Relaxed surfaces of CdBeS2 (I-42d)

Miller indices refer to the conventional cell with roughly a = 5.5 Å, c = 10.0 Å. A slab's termination, or an adsorbate's site, needn't be the most stable one. Unless it was free, the lattice is the bulk crystal's, which may come from another functional.

A (001) slab (6 Be, 6 Cd and 12 S atoms), relaxed in r2SCAN+rVV10:
24
Lattice="5.4558 0 0 0 5.4558 0 0 0 29.5684" pbc="T T F"
S 2.063 1.436 7.093
Cd 0.201 2.308 8.313
Be 2.446 0.352 8.653
S 1.24 4.407 9.624
S 4.066 1.024 9.777
Cd 2.698 2.823 10.954
Be 5.431 5.424 11.005
S 1.027 1.362 12.225
S 4.425 4.086 12.276
Cd 2.71 0.005 13.526
Be 5.454 2.705 13.513
S 4.092 1.697 14.784
S 1.364 3.725 14.784
Cd 0.018 0.005 16.042
Be 2.73 2.705 16.055
S 1.701 1.362 17.343
S 3.759 4.086 17.292
Cd 0.03 2.823 18.615
Be 2.753 5.424 18.564
S 4.117 1.024 19.791
S 1.488 4.407 19.944
Be 0.282 0.352 20.916
Cd 2.527 2.308 21.255
S 0.665 1.436 22.475

A (110) slab (10 Be, 10 Cd and 20 S atoms), relaxed in r2SCAN+rVV10 with the first 16 atoms held:
40
Lattice="6.3651 0 0 -1.6888 6.137 0 0 0 32.2325" pbc="T T F"
S 3.196 2.106 12.977
Be 3.183 0 13.223
Cd -0.844 3.068 13.223
S -0.533 5.566 13.469
S 2.65 5.566 14.906
Be 0 0 15.152
Cd 2.338 3.068 15.152
S 0.013 2.106 15.398
S -0.831 5.174 16.835
Cd 3.183 0 17.081
Be -0.844 3.068 17.081
S 3.494 2.497 17.327
S 0.312 2.497 18.763
Cd 0 0 19.01
Be 2.338 3.068 19.01
S 2.351 5.174 19.256
S 2.603 5.568 7.095
S -0.136 2.137 7.555
Cd 2.052 3.257 7.733
Be 6.014 0.13 7.852
S -0.832 5.184 9.1
Cd 3.193 0.016 9.301
Be 5.499 3.046 9.301
S 3.487 2.487 9.642
S 0.297 2.51 11.031
Cd 0.001 0.011 11.305
Be 2.328 3.072 11.313
S 2.343 5.185 11.521
S 3.187 2.117 20.712
Be 3.172 0.004 20.92
Cd -0.844 3.08 20.928
S -0.547 5.578 21.201
S 2.642 5.556 22.59
Cd 2.349 3.085 22.931
Be 4.654 6.114 22.932
S 0.013 2.116 23.133
Be 5.17 3.199 24.381
Cd 2.896 0.189 24.499
S -0.981 5.205 24.678
S 3.448 2.5 25.137

A (102) slab (18 Be, 18 Cd and 36 S atoms), relaxed in r2SCAN+rVV10 with the first 24 atoms held:
72
Lattice="5.4558 0 0 0 14.8858 0 0 0 29.698" pbc="T T F"
S 1.364 3.56 12.757
Cd 2.728 1.444 12.993
Be 2.728 5.166 12.993
S 1.712 7.026 12.993
Be 2.728 8.887 12.993
Cd 2.728 12.609 12.993
S 1.016 14.469 12.993
S 1.364 10.493 13.23
S 4.092 9.004 14.612
Cd 0 3.166 14.849
S 3.744 5.027 14.849
Cd 0 6.888 14.849
Be 0 10.609 14.849
S 4.44 12.47 14.849
Be 0 14.33 14.849
S 4.092 1.05 15.086
S 1.364 14.447 16.468
Be 2.728 1.167 16.705
S 1.712 3.027 16.705
Be 2.728 4.888 16.705
Cd 2.728 8.609 16.705
S 1.016 10.47 16.705
Cd 2.728 12.331 16.705
S 1.364 6.494 16.941
S 4.122 2.168 7.096
S 4.376 5.554 7.289
S 3.662 12.98 7.319
S 3.914 8.915 7.54
Cd 5.12 0.025 7.759
Be 5.104 3.758 7.842
Cd 5.099 11.051 7.798
Be 5.106 7.335 7.908
S 1.291 7.543 9.094
Cd 2.75 1.753 9.186
Cd 2.719 5.48 9.169
Be 2.685 9.148 9.214
S 1.679 11.019 9.241
Be 2.75 12.875 9.194
S 1.033 3.603 9.329
S 1.401 14.509 9.5
S 4.087 12.997 10.887
S 4.429 1.577 11.125
S 3.711 9.037 11.117
Be 0.008 14.607 11.135
Be 5.446 3.444 11.168
Cd 5.404 7.156 11.21
Cd 0.001 10.877 11.159
S 4.053 5.036 11.343
S 4.053 5.018 18.355
Cd 5.404 2.898 18.488
Be 5.446 6.61 18.53
Cd 0.001 14.063 18.539
S 3.711 1.017 18.581
S 4.429 8.476 18.573
Be 0.008 10.333 18.563
S 4.087 11.943 18.811
S 1.401 10.431 20.198
S 1.033 6.451 20.369
Be 2.685 0.906 20.484
Cd 2.719 4.574 20.529
Cd 2.75 8.3 20.512
Be 2.75 12.065 20.504
S 1.679 13.92 20.457
S 1.291 2.511 20.604
Be 5.106 2.718 21.79
Be 5.104 6.295 21.856
Cd 5.12 10.029 21.939
Cd 5.099 13.889 21.9
S 3.914 1.138 22.158
S 4.376 4.5 22.409
S 3.662 11.96 22.379
S 4.122 7.886 22.602
